Relaxed structures: KNb0.75Sb0.25O3/LaGaO3 on KTaO3(001)

Each layer is strained to the substrate's lattice, and an alloy is one ordered cell. In a superlattice, the layers' middles were held while the interfaces relaxed.

A superlattice of the two layers (Ga13K11La13Nb8O72Sb3), relaxed in r2SCAN:
120
Lattice="5.643 0 0 0 5.643 0 -0.0003 -0.0007 46.7112" pbc="T T T"
O 4.279 1.443 0.039
O 4.228 4.282 0.023
Nb 5.595 0.03 0.094
Ga 2.827 2.859 0.067
O 0.091 0.005 2
K 2.815 0.017 1.996
O 2.728 2.835 2.007
K 5.633 2.84 2
Nb 0.006 0.009 4.034
O 1.398 1.412 4.033
O 4.236 1.411 3.974
Sb 2.815 2.831 3.952
O 1.399 4.249 4.037
O 4.235 4.25 3.978
K 2.824 0.004 5.987
O 5.627 0.005 5.995
O 2.834 2.825 5.977
K 5.639 2.826 5.987
Nb 0 0 7.972
O 1.411 1.411 7.972
O 4.232 1.411 7.972
Nb 2.821 2.821 7.972
O 1.411 4.232 7.972
O 4.232 4.232 7.972
O 0 0 9.965
K 2.821 0 9.96
K 0 2.821 9.96
O 2.821 2.821 9.964
Nb 0 0 11.957
O 1.41 1.41 11.957
O 4.232 1.41 11.957
Sb 2.821 2.821 11.957
O 1.41 4.232 11.958
O 4.232 4.232 11.957
O 0 0 13.95
K 2.821 0 13.955
K 0 2.821 13.955
O 2.821 2.821 13.951
O 1.412 1.409 15.925
Nb 2.817 2.818 15.93
O 1.412 4.225 15.929
Nb 0.003 5.64 15.947
O 4.23 1.409 15.957
O 4.23 4.225 15.96
K 0.003 2.813 17.922
O 2.763 2.808 17.942
O 0.055 5.64 17.924
K 2.819 5.635 17.91
O 4.228 4.241 19.846
O 4.234 1.385 19.863
Sb 2.835 2.808 19.916
Nb 5.626 5.628 19.945
O 1.46 4.259 20.034
O 1.47 1.352 20.051
O 2.995 2.84 21.846
O 5.439 5.617 21.859
K 0.023 2.798 21.993
La 2.844 5.606 22.149
O 1.531 1.292 23.664
O 1.501 4.281 23.682
Ga 2.805 2.786 23.847
Ga 0.037 5.604 23.855
O 4.214 1.351 24.038
O 4.21 4.248 24.052
La 5.626 2.713 25.685
La 2.81 5.553 25.749
O 0.361 0.069 25.761
O 2.438 2.843 25.757
O 4.414 4.047 27.344
O 4.076 1.249 27.371
Ga 2.836 2.832 27.648
Ga 5.628 0.013 27.65
O 1.251 1.578 27.929
O 1.586 4.409 27.921
La 0.032 2.98 29.535
La 2.787 0.162 29.552
O 3.238 2.748 29.554
O 5.226 5.557 29.552
O 1.272 1.555 31.159
O 1.549 4.376 31.159
Ga 0 -0.001 31.456
Ga 2.821 2.821 31.456
O 4.094 1.266 31.753
O 4.37 4.087 31.753
O 0.419 0.077 33.363
La 5.613 2.67 33.363
O 2.402 2.898 33.363
La 2.851 5.492 33.363
O 4.094 1.266 34.973
O 4.37 4.087 34.973
Ga 0 -0.001 35.27
Ga 2.821 2.821 35.27
O 1.272 1.555 35.567
O 1.549 4.376 35.567
La 2.791 0.15 37.177
O 3.241 2.744 37.177
La 0.03 2.972 37.177
O 5.223 5.565 37.177
O 1.274 1.552 38.789
O 1.548 4.372 38.786
Ga 2.823 2.816 39.08
Ga 5.642 5.638 39.074
O 4.095 1.264 39.381
O 4.37 4.085 39.381
O 0.413 0.071 40.974
La 5.614 2.654 40.985
O 2.413 2.9 40.988
La 2.853 5.475 40.985
O 4.059 1.222 42.625
O 4.414 4.045 42.637
Ga 2.8 2.805 42.898
Ga 0.02 5.622 42.862
O 1.231 1.585 43.158
O 1.591 4.413 43.165
La 2.821 0.097 44.804
O 3.163 2.757 44.794
La 5.622 2.897 44.807
O 5.329 5.619 44.76
O 1.398 4.256 46.443
O 1.412 1.405 46.454
